Relaxed structures: amorphous Hf70Zn30 oxide

A learned potential made each cell by melting and quenching, and DFT then relaxed it at 0 K.

A cell of the glass, with its volume free (Hf26O63Zn11), relaxed in r2SCAN+rVV10:
100
Lattice="10.6393 0 0 0 10.6393 0 0 0 10.6393" pbc="T T T"
O 1.433 2.765 0.216
O 8.982 3.758 0.415
O 9.265 1.054 0.484
O 9.549 6.142 0.539
O 4.014 8.988 0.549
Zn 10.498 7.783 0.677
O 6.832 6.59 0.847
Hf 8.279 9.937 0.876
Hf 7.707 2.382 1.25
Hf 5.154 5.187 1.194
Hf 3.129 2.331 1.296
O 2.308 0.058 1.518
O 6.436 9.166 1.504
Zn 2.211 5.65 1.885
O 6.351 3.689 2.001
Hf 2.592 8.665 1.972
Hf 9.73 4.839 2.07
O 9.096 8.661 2.149
O 1.003 7.397 2.179
O 7.421 0.687 2.334
O 3.636 4.179 2.303
O 3.723 6.921 2.335
Zn 7.473 7.455 2.552
O 4.394 1.278 2.803
O 2.036 2.278 3.003
O 8.698 3.323 2.984
O 0.838 4.688 3.009
O 5.816 5.851 3.223
Hf 5.8 10.432 3.213
O 8.555 5.915 3.251
O 4.007 9.351 3.317
Zn 10.31 8.57 3.648
Hf 2.558 0.48 3.713
Hf 7.148 4.437 3.808
O 1.565 9.337 3.887
Zn 3.938 3.185 3.97
O 6.356 8.438 3.983
Hf 4.639 7.249 4.203
Zn 0.993 3.191 4.436
O 5.726 3.16 4.612
Zn 1 5.799 4.56
O 9.171 9.735 4.817
O 0.925 1.279 4.989
O 2.754 6.518 4.971
O 6.08 0.411 5.16
O 0.206 7.422 5.195
Zn 7.6 8.812 5.37
O 3.496 0.634 5.513
O 2.758 3.394 5.572
O 7.727 4.274 5.819
O 10.621 4.581 5.845
Hf 1.965 8.361 5.796
O 4.005 8.581 5.819
O 5.233 6.018 5.854
Hf 9.978 0.411 6.019
O 8.575 1.908 6.052
Hf 6.574 2.245 6.133
Zn 3.488 5.076 6.3
O 7.938 7.095 6.386
Zn 9.792 6.408 6.49
O 0.949 9.934 6.683
Hf 2.294 1.651 6.835
Hf 4.835 10.09 6.871
O 6.665 9.253 7.05
Hf 6.725 5.588 7.106
Hf 9.516 3.49 7.197
O 0.328 1.879 7.39
O 5.848 3.714 7.521
O 1.85 7.874 7.725
O 5.819 1.185 7.762
O 9.243 10.182 7.788
O 3.225 0.174 7.956
O 3.006 5.512 8.105
O 9.902 7.507 8.091
O 8.498 4.984 8.172
Hf 8.107 8.458 8.205
O 3.176 2.798 8.251
Hf 0.392 9.145 8.58
O 8.751 2.24 8.678
Zn 7.521 0.756 8.819
O 0.247 3.867 8.803
O 4.393 8.783 8.802
O 6.916 6.907 8.897
Hf 5.203 2.764 9.269
Hf 2.986 7.153 9.28
Hf 2.128 4.175 9.398
O 1.039 0.318 9.479
Hf 10.49 1.95 9.718
O 7.135 9.58 9.716
Hf 3.03 10.328 9.94
O 6.319 4.35 10.142
Hf 8.01 5.421 10.084
O 9.538 8.979 10.11
O 1.694 8.554 10.212
O 6.612 1.731 10.345
O 4.581 6.493 10.325
O 4.061 1.285 10.414
Hf 5.723 8.182 10.457
O 3.926 3.803 10.572
O 1.974 5.838 10.551

A cell of the glass, with its volume free (Hf26O63Zn11), relaxed in r2SCAN+rVV10:
100
Lattice="10.6696 0 0 0 10.6696 0 0 0 10.6696" pbc="T T T"
O 6.625 0.54 0.041
O 3.583 7.383 0.092
Zn 5.691 3.738 0.162
O 2.154 4.294 0.164
Hf 8.35 5.786 0.224
O 0.25 6.312 0.237
Zn 8.305 1.733 0.549
O 6.384 5.603 0.524
Hf 7.448 9.495 0.628
O 8.754 7.667 1.045
O 10.143 2.384 1.11
O 2.075 0.624 1.154
Hf 5.188 7.148 1.29
O 4.309 2.882 1.426
O 0.476 8.602 1.353
O 7.085 2.937 1.472
O 8.921 10.602 1.546
Zn 0.268 10.563 1.665
O 9.133 5.101 1.902
Hf 2.83 4.108 2.06
O 6.426 8.686 2.128
O 4.334 5.512 2.161
Hf 10.611 6.786 2.226
O 4.645 0.303 2.389
O 0.895 4.912 2.63
Hf 5.711 2.09 2.683
Hf 10.392 3.256 2.836
O 1.793 2.563 2.968
Zn 7.51 4.76 3.106
Hf 2.826 0.821 3.215
O 1.729 7.025 3.173
O 4.465 7.739 3.273
O 1.257 10.253 3.359
Zn 8.607 0.287 3.452
Zn 2.563 8.602 3.731
Hf 5.496 9.567 3.713
O 5.83 3.827 3.833
O 6.761 0.65 3.872
O 8.675 3.499 3.89
O 6.829 6.446 3.875
O 10.068 1.462 4.052
O 9.874 6.623 4.122
O 3.037 4.587 4.169
Hf 4.78 5.832 4.185
O 4.247 2.027 4.331
O 9.288 9.412 4.466
O 3.765 9.981 4.606
Hf 1.34 5.778 4.72
Hf 8.264 7.676 4.813
O 0.43 3.904 5.095
Zn 2.209 2.976 5.243
Hf 0.278 10.492 5.231
O 1.459 8.759 5.296
O 6.627 8.958 5.273
O 1.979 1.065 5.424
Hf 9.269 2.871 5.664
O 3.353 6.528 5.67
Hf 5.347 2.953 5.774
O 5.57 4.977 6.027
Zn 6.852 0.271 6.113
O 7.29 2.361 6.149
Zn 3.477 0.18 6.374
O 0.625 6.45 6.487
O 10.06 1.3 6.617
O 8.511 7.221 6.716
O 3.444 3.566 6.845
O 5.113 1.166 6.914
O 8.982 4.304 7.045
Hf 1.596 8.237 7.145
O 0.17 9.633 7.171
Hf 4.319 5.806 7.339
O 8.16 10.104 7.251
Hf 9.928 5.839 7.892
O 5.654 7.196 7.886
O 2.916 9.719 7.934
Hf 7.419 8.364 8.09
Hf 9.704 0.24 8.31
O 3.029 7.176 8.26
O 5.848 9.756 8.254
Zn 7.887 3.28 8.409
O 1.053 4.822 8.52
Hf 2.563 3.4 8.685
O 0.629 7.438 8.817
Hf 5.427 0.936 9.106
O 1.116 1.969 9.052
O 6.141 2.9 9.108
O 3.819 4.958 9.115
Hf 4.409 8.543 9.087
O 8.7 6.971 9.178
O 8.877 1.796 9.288
O 3.644 1.852 9.329
O 9.154 4.495 9.588
O 8.608 9.435 9.568
O 0.419 10.133 9.76
Hf 2.261 0.402 9.924
Hf 2.043 6.125 9.875
Zn 10.451 3.063 9.99
O 4.119 10.222 10.153
O 6.168 8.166 10.287
Hf 10.239 8.314 10.289

A cell of the glass, with its volume free (Hf26O63Zn11), relaxed in r2SCAN+rVV10:
100
Lattice="10.6324 0 0 0 10.6324 0 0 0 10.6324" pbc="T T T"
Zn 2.466 4.348 0.162
Zn 7.32 0.851 0.252
Hf 4.499 9.882 0.392
Zn 4.583 2.113 0.577
Hf 7.504 4.073 0.677
Zn 1.184 10.12 0.806
Hf 10.352 2.592 0.959
O 8.34 2.237 1.22
O 4.355 6.069 1.304
O 0.935 8.312 1.451
O 0.872 1.11 1.615
O 8.841 7.916 1.585
O 5.999 2.934 1.676
O 1.733 5.664 1.738
O 6.48 0.036 1.787
O 3.8 0.725 1.755
O 3.409 3.471 1.754
O 9.29 4.761 1.797
Hf 2.776 7.377 1.767
O 6.734 5.368 2.086
O 4.345 8.759 2.168
Zn 7.646 9.269 2.396
Hf 2.398 1.884 2.739
O 0.744 3.174 2.685
Hf 4.842 4.627 2.693
Hf 0.343 5.06 2.954
Hf 8.199 6.492 2.954
Hf 6.712 1.568 3.223
Zn 0.267 8.552 3.355
O 2.334 8.008 3.632
O 10.136 6.775 3.819
O 2.316 0.193 3.876
O 7.391 7.962 3.86
Hf 3.98 9.631 3.913
O 7.83 0.028 3.979
O 4.183 5.726 4.144
O 5.05 0.806 4.198
O 8.357 2.478 4.259
O 5.787 3.407 4.29
O 2.977 2.905 4.443
O 10.399 9.951 4.637
O 8.296 5.313 4.654
O 0.679 4.706 4.933
O 5.35 8.82 5.176
Hf 9.127 0.855 5.364
Zn 2.207 7.239 5.376
Zn 7.292 9.139 5.372
O 0.387 1.717 5.474
Hf 4.551 2.176 5.648
Hf 7.467 3.766 5.564
O 2.975 9.187 5.745
Hf 1.42 10.463 5.703
Zn 4.494 5.436 5.973
Hf 9.944 6.038 6.025
Hf 1.644 3.246 6.065
O 6.681 1.868 6.155
O 2.831 1.224 6.322
O 0.568 7.459 6.306
O 8.417 10.102 6.693
O 3.61 3.825 6.777
O 3.362 6.754 6.891
O 6.096 4.622 6.995
Hf 4.536 8.5 6.985
O 8.807 4.316 7.067
O 8.27 6.888 7.077
O 9.131 1.719 7.443
O 0.631 4.816 7.404
O 6.08 9.722 7.56
O 4.727 1.748 7.699
O 1.054 10.38 7.776
Hf 6.668 1.05 8.041
O 1.364 2.447 7.969
Zn 1.957 6.03 8.223
O 5.807 7.116 8.174
O 3.588 9.686 8.215
Hf 7.591 5.477 8.357
Hf 2.837 1.067 8.482
Hf 10.186 3.319 8.521
Hf 9.804 0.011 8.592
Hf 4.82 3.753 8.602
Hf 7.414 8.526 8.6
O 9.43 8.631 8.596
Zn 2.013 8.83 9.018
O 6.624 2.784 9.138
O 3.563 5.362 9.313
O 7.836 10.531 9.319
O 1.014 7.237 9.448
O 3.47 2.705 9.703
O 8.745 4.299 9.682
O 10.077 1.671 9.794
O 8.128 6.89 9.777
O 6.099 5.019 9.926
O 5.432 0.675 9.974
Hf 4.987 6.781 10.125
O 2.587 10.581 10.205
O 0.658 3.844 10.34
O 6.012 8.549 10.337
Hf 9.971 7.864 10.415
O 3.412 8.071 10.509
O 10.19 9.846 10.479

A cell of the glass, with its volume free (Hf26O63Zn11), relaxed in r2SCAN+rVV10:
100
Lattice="10.8127 0 0 0 10.8127 0 0 0 10.8127" pbc="T T T"
O 8.928 2.382 -0.001
Hf 10.021 7.443 0.253
Zn 10.066 4.07 0.358
O 7.601 10.352 0.461
Hf 4.893 5.474 0.704
Hf 9.448 0.446 0.843
O 2.542 9.299 0.851
O 0.867 6.607 1.019
O 10.068 9.294 1.026
Zn 7.341 3.295 1.202
O 8.237 7.29 1.25
O 5.124 9.646 1.218
O 5.903 1.887 1.574
O 3.655 6.67 1.688
O 0.654 3.829 1.806
O 8.772 4.437 1.799
Zn 0.914 9.697 1.839
Hf 2.157 5.336 1.937
O 0.202 0.721 1.988
O 3.754 3.951 1.965
Hf 6.588 10.783 2.118
O 2.928 0.755 2.219
O 6.161 5.194 2.4
Hf 3.574 9.678 2.568
O 8.367 0.928 2.677
Zn 1.228 2.084 2.655
Hf 4.137 2.216 2.821
Hf 8.048 6.081 2.764
Zn 10.199 4.325 3.296
O 7.41 9.44 3.368
O 1.812 9.154 3.548
O 9.859 6.347 3.622
O 4.944 0.2 3.675
O 1.966 5.891 3.843
O 4.514 8.39 3.99
O 2.436 2.644 4.059
O 5.256 2.906 4.328
O 8.017 4.412 4.292
Hf 8.774 0.151 4.528
Hf 6.019 4.768 4.518
O 7.085 6.791 4.511
Zn 2.851 4.392 4.792
Hf 6.328 8.577 4.837
O 9.912 9.185 4.796
O 10.717 0.836 4.983
O 10.512 3.513 4.958
O 4.342 5.71 4.951
Hf 3.041 7.323 4.976
Hf 0.982 9.98 5.324
Zn 3.914 0.017 5.383
Hf 10.063 7.207 5.432
O 8.051 1.798 5.488
O 7.19 10.258 5.676
Zn 6.138 1.946 5.759
O 1.128 7.553 5.884
O 2.866 9.299 5.868
Hf 8.757 3.651 6.07
O 2.283 0.924 6.225
Hf 0.939 2.472 6.182
O 6.521 3.915 6.362
O 2.123 4.102 6.507
O 9.52 5.529 6.516
O 5.01 0.715 6.832
O 3.64 7.263 6.921
O 6.008 8.483 6.86
O 9.233 7.904 7.169
O 10.063 2.388 7.285
O 0.533 9.677 7.256
Hf 6.51 10.381 7.639
Hf 2.035 8.222 7.833
O 8.44 10.741 7.9
Hf 3.234 1.243 8.144
O 4.36 2.95 8.236
O 6.883 6.069 8.16
O 8.287 3.874 8.26
Hf 8.83 6.17 8.325
O 1.75 2.522 8.428
Hf 6.137 4.039 8.384
O 4.551 5.35 8.439
O 1.656 6.157 8.38
Hf 5.195 7.28 8.365
Hf 2.715 4.438 8.461
Hf 9.87 9.405 8.55
O 2.828 10.071 8.541
O 6.773 1.692 8.745
Hf 8.832 1.818 8.799
O 5.739 9.312 9.223
O 3.445 7.836 9.43
O 0.486 8.249 9.485
O 8.649 8.012 9.555
O 10.066 0.344 9.702
O 4.074 0.869 10.011
O 9.795 5.596 10.01
Zn 2.035 6.739 10.259
Hf 3.912 9.671 10.254
Zn 5.555 1.962 10.36
O 6.074 3.908 10.506
O 5.757 6.935 10.467
O 2.967 4.937 10.569
Zn 7.04 8.415 10.795

A cell of the glass, with its volume free (Hf26O63Zn11), relaxed in r2SCAN+rVV10:
100
Lattice="10.6185 0 0 0 10.6185 0 0 0 10.6185" pbc="T T T"
Zn 6.176 3.245 0.142
O 1.69 3.338 0.093
Hf 1.119 5.266 0.19
Hf 3.122 10.193 0.195
O 6.692 7.038 0.28
O 5.122 9.331 0.256
Hf 0.062 2.126 0.516
O 4.284 3.146 0.54
Hf 10.594 8.886 0.58
O 8.66 2.515 0.763
Zn 7.169 8.85 1.051
O 1.94 8.863 1.164
O 0.053 0.34 1.439
O 0.396 6.85 1.373
O 4.71 6.117 1.552
O 6.473 4.186 1.789
O 9.033 9.006 1.817
O 8.403 5.769 1.877
O 0.046 3.511 2.027
O 2.271 5.122 2.013
O 3.35 0.19 2.091
Hf 4.158 4.143 2.221
Zn 2.255 7.079 2.176
Hf 8.566 3.697 2.505
Zn 9.507 7.191 2.656
Hf 6.465 6.083 2.765
O 6.732 8.087 2.837
Zn 3.987 1.43 3.326
O 2.755 3.038 3.342
O 3.53 7.972 3.301
Hf 9.969 0.101 3.372
O 8.698 1.768 3.392
O 5.348 2.702 3.502
Hf 1.158 4.271 3.633
O 0.497 8.841 3.559
Hf 2.401 9.682 3.575
O 4.708 5.344 3.913
Zn 6.912 1.525 3.984
O 1.066 0.755 4.143
O 7.285 4.42 4.108
O 9.769 4.411 4.132
O 1.602 6.178 4.393
O 6.121 10.46 4.438
O 9.223 7.097 4.56
Hf 7.215 8.838 4.722
O 8.858 9.877 4.735
O 3.456 0.278 4.875
O 6.82 6.725 5.043
Hf 3.487 6.841 5.039
Hf 5.406 3.869 5.297
Hf 0.383 7.603 5.369
O 2.242 8.628 5.383
Hf 8.553 5.249 5.548
O 1.453 3.669 5.558
Hf 2.149 1.684 5.779
Zn 5.203 0.761 5.956
O 6.699 2.191 5.976
O 4.062 2.528 5.993
O 4.717 8.068 6.108
O 4.263 5.411 6.349
O 0.037 1.74 6.435
Zn 8.557 1.705 6.453
O 10.416 5.77 6.512
O 6.685 4.835 6.683
O 7.254 8.705 6.791
O 8.958 3.676 6.895
Hf 6.237 6.872 7.016
O 2.027 0.027 7.142
O 2.394 7.068 7.141
O 10.444 8.421 7.114
Hf 0.315 3.757 7.237
Hf 3.269 9.074 7.248
O 8.953 0.219 7.636
O 4.98 10.288 7.554
O 1.931 2.466 7.836
Zn 6.19 3.504 8.032
Hf 0.371 0.663 8.181
Hf 3.323 5.588 8.21
Zn 0.362 6.807 8.17
O 7.926 6.797 8.218
Hf 8.771 8.899 8.244
O 4.284 3.839 8.568
O 1.325 5.056 8.616
O 4.999 6.729 8.656
O 10.255 2.365 9.08
Hf 5.954 0.04 9.221
O 6.712 1.895 9.171
O 3.209 8.82 9.248
Zn 8.467 2.918 9.413
Hf 3.086 2.511 9.54
O 7.196 4.428 9.521
O 10.355 9.862 9.478
O 9.808 7.493 9.745
O 7.51 9.51 9.766
O 4.298 0.958 9.861
O 1.711 0.879 10.022
Hf 8.272 6.02 10.116
O 9.875 4.805 10.231
O 2.902 6.234 10.183
Hf 4.689 7.329 10.553

A cell of the glass, with its volume free (Hf26O64Zn12), relaxed in r2SCAN+rVV10:
102
Lattice="10.7362 0 0 0 10.7362 0 0 0 10.7362" pbc="T T T"
O 10.393 5.792 0.029
O 1.207 9.397 0.193
O 4.695 7.313 0.303
Hf 3.23 8.703 0.289
O 3.618 0.033 0.486
O 7.744 6.668 0.567
O 8.06 3.974 0.732
O 6.91 9.633 1.009
O 9.672 8.237 1.125
O 9.963 0.794 1.231
Zn 9.595 2.977 1.345
Hf 1.278 5.26 1.256
O 6.031 1.744 1.456
O 5.331 4.933 1.491
Hf 7.863 0.518 1.835
O 0.648 3.371 1.819
Hf 0.133 9.784 1.889
Zn 4.225 1.092 2.058
Hf 6.661 3.65 2.311
Hf 8.824 6.695 2.294
O 3.597 8.495 2.318
Hf 4.57 6.625 2.358
O 2.646 5.893 2.594
Zn 5.631 9.461 2.61
O 1.657 0.138 2.662
O 10.583 5.835 2.664
O 8.337 2.342 2.78
O 3.316 2.639 2.864
O 6.332 7.691 2.875
Hf 1.401 2.018 3.125
O 7.781 5.184 3.25
O 9.298 10.307 3.25
O 0.622 8.444 3.347
O 6.903 0.325 3.707
O 4.388 10.576 3.735
Zn 2.642 9.434 3.864
O 5.795 3.116 3.974
Zn 1.242 6.573 4.002
O 8.696 7.722 3.997
O 10.572 1.935 4.369
O 4.949 6.325 4.359
Hf 8.512 1.373 4.638
Zn 9.015 4.823 4.719
Hf 4.003 3.066 4.785
Hf 10.025 9.085 4.795
Hf 6.796 7.336 4.872
O 2.236 1.882 5.055
O 2.671 4.57 5.348
O 2.468 7.501 5.335
Hf 5.583 0.067 5.429
O 10.658 5.705 5.44
O 1.297 9.783 5.43
O 8.534 3.183 5.634
O 6.785 9.135 5.664
O 9.686 0.1 5.769
Hf 3.823 6.142 6.024
O 7.976 6.055 5.984
Hf 0.808 0.977 6.126
O 4.614 1.742 6.184
Zn 0.975 4.21 6.177
O 7.266 1.004 6.267
O 5.016 4.339 6.355
O 9.421 8.316 6.544
O 4.211 9.595 6.48
O 5.695 6.894 6.718
O 0.117 2.668 7.122
Hf 2.347 8.842 7.082
Hf 9.985 6.52 7.245
Zn 8.116 9.881 7.236
Hf 6.709 5.21 7.334
Hf 8.602 2.631 7.563
O 3.364 7.096 7.766
O 1.629 10.719 7.754
Hf 4.657 2.927 7.929
O 8.822 4.784 7.913
Zn 5.179 8.513 7.874
O 0.904 5.146 8.015
O 9.052 0.76 8.08
O 6.737 3.21 8.145
O 0.757 7.828 8.101
O 2.678 2.462 8.213
O 6.832 9.092 8.674
O 4.356 4.661 8.907
Hf 1 3.313 9.037
O 3.357 9.324 9.042
O 4.791 1.265 9.082
Zn 2.644 5.806 9.075
O 9.116 7.111 9.08
O 6.797 5.872 9.179
Hf 2.85 0.594 9.339
O 9.728 2.988 9.542
O 9.509 9.511 9.774
Hf 9.867 0.758 9.877
O 1.091 1.43 9.989
Hf 8.591 5.189 9.986
Hf 0.135 7.804 10.047
Zn 6.148 1.169 10.291
Zn 5.28 5.566 10.349
Hf 7.807 8.46 10.282
O 2.047 4.294 10.402
O 7.979 1.093 10.575
O 1.965 6.989 10.694
